Relaxed surfaces of Ag3VO4 (C2/c)

Miller indices refer to the conventional cell with roughly a = 10.2 Å, b = 5.0 Å, c = 10.2 Å, beta = 115.7°. A slab's termination, or an adsorbate's site, needn't be the most stable one. Unless it was free, the lattice is the bulk crystal's, which may come from another functional.

A (11-1) slab (60 Ag, 80 O and 20 V atoms), relaxed in r2SCAN+rVV10 with the first 62 atoms held:
160
Lattice="9.5574 0 0 0.6978 11.0138 0 0 0 35.9994" pbc="T T F"
Ag 7.131 3.025 14.118
Ag 7.48 8.532 14.118
O 8.453 5.05 14.344
O 8.802 10.556 14.344
O 3.536 2.356 14.461
O 3.885 7.862 14.461
V 4.048 4.004 14.627
V 4.397 9.511 14.627
Ag 0.932 4.929 15.029
Ag 1.281 10.436 15.029
O 5.638 4.109 15.272
O 5.987 9.616 15.272
O 2.986 4.783 15.732
O 3.335 10.29 15.732
Ag 6.547 0.494 15.856
Ag 6.895 6.001 15.856
O 0.898 1.713 15.98
O 1.247 7.22 15.98
O 7.804 2.387 16.44
O 8.153 7.894 16.44
Ag 2.952 1.566 16.683
Ag 3.301 7.073 16.683
V 9.394 2.492 17.085
V 9.743 7.999 17.085
O 0.349 4.14 17.25
O 0.698 9.647 17.25
O 4.988 1.446 17.368
O 5.337 6.953 17.368
Ag 6.311 3.471 17.593
Ag 6.66 8.978 17.593
Ag 2.59 4.33 18
Ag 2.939 9.837 18
Ag 8.426 5.19 18.406
Ag 8.775 10.697 18.406
O 9.399 1.708 18.631
O 9.748 7.215 18.631
O 4.831 4.521 18.749
O 5.18 10.028 18.749
V 4.994 0.662 18.915
V 5.343 6.169 18.915
Ag 1.878 1.588 19.317
Ag 2.227 7.095 19.317
O 6.584 0.767 19.559
O 6.933 6.274 19.559
O 3.932 1.441 20.02
O 4.281 6.948 20.02
Ag 7.841 2.66 20.144
Ag 8.19 8.166 20.144
O 2.193 3.878 20.267
O 2.542 9.385 20.267
O 9.099 4.552 20.728
O 9.448 10.059 20.728
Ag 4.247 3.731 20.971
Ag 4.596 9.238 20.971
V 1.132 4.657 21.373
V 1.481 10.164 21.373
O 1.295 0.798 21.538
O 1.644 6.305 21.538
O 6.283 3.611 21.656
O 6.632 9.118 21.656
Ag 7.257 0.129 21.881
Ag 7.606 5.636 21.881
O 8.648 8.736 7.325
O 8.363 2.925 7.521
Ag 5.324 1.421 7.557
O 6.215 10.208 7.576
O 5.665 3.559 7.833
Ag 0.983 8.464 8.106
Ag 0.751 2.799 8.172
V 7.673 9.632 8.364
V 7.269 3.759 8.496
O 7.788 5.411 8.653
O 2.737 2.626 8.772
O 2.957 8.364 8.766
O 7.82 0.04 8.857
Ag 4.543 10.25 8.918
Ag 4.13 4.605 8.952
Ag 9.854 5.677 9.32
Ag 0.278 0.151 9.459
Ag 6.253 6.462 9.75
O 2.469 5.739 9.817
O 7.33 8.671 9.797
Ag 6.156 0.915 10.101
O 7.213 3.061 10.096
O 2.324 0.167 10.156
V 2.994 7.379 10.178
V 2.798 1.859 10.32
Ag 9.329 8.329 10.715
Ag 9.24 2.845 10.797
O 4.589 7.397 10.822
O 4.377 1.986 10.948
O 1.925 8.01 11.36
O 1.751 2.602 11.459
Ag 5.881 9.295 11.514
Ag 5.614 3.897 11.563
O 9.541 5.096 11.718
O 9.849 10.49 11.748
O 6.881 5.801 12.13
O 6.485 0.159 12.236
Ag 2.044 4.967 12.328
Ag 2.351 10.322 12.379
V 8.106 0.309 12.811
V 8.462 5.86 12.805
O 8.614 1.963 12.96
O 8.981 7.508 12.974
O 4.043 4.792 13.074
O 4.388 10.267 13.061
Ag 5.339 6.852 13.233
Ag 5 1.297 13.323
Ag 1.294 2.158 13.71
Ag 1.665 7.668 13.676
Ag 3.514 0.993 22.324
Ag 3.885 6.503 22.289
Ag 9.737 7.363 22.676
Ag 9.398 1.809 22.766
O 1.137 3.869 22.925
O 1.489 9.407 22.938
O 5.756 1.153 23.026
O 6.123 6.698 23.039
V 6.275 2.801 23.195
V 6.631 8.351 23.189
Ag 3.526 9.352 23.62
Ag 3.135 3.693 23.671
O 8.252 8.501 23.763
O 7.856 2.86 23.87
O 5.196 3.565 24.282
O 5.585 9.185 24.251
Ag 9.123 4.763 24.436
O 3.428 6.059 24.54
Ag 9.553 10.38 24.485
O 3.254 0.651 24.64
O 0.803 6.675 25.051
O 0.59 1.264 25.177
Ag 5.497 5.816 25.203
Ag 5.408 0.331 25.284
V 2.382 6.802 25.679
V 2.185 1.282 25.821
O 2.856 8.493 25.844
O 7.524 5.6 25.904
Ag 8.581 7.746 25.898
Ag 8.484 2.198 26.25
O 2.711 2.922 26.182
O 8.105 11.004 26.203
Ag 4.901 8.509 26.54
Ag 4.883 2.984 26.679
Ag 1.049 4.056 27.048
O 6.916 8.621 27.143
Ag 1.334 9.424 27.082
O 2.222 0.297 27.233
O 2.442 6.035 27.227
O 6.949 3.249 27.347
V 7.468 4.902 27.504
V 7.761 10.043 27.636
Ag 4.429 5.862 27.828
Ag 4.196 0.196 27.893
O 9.072 5.102 28.166
Ag 9.413 7.24 28.442
O 9.22 9.467 28.423
O 6.374 5.736 28.478
O 6.787 10.938 28.674
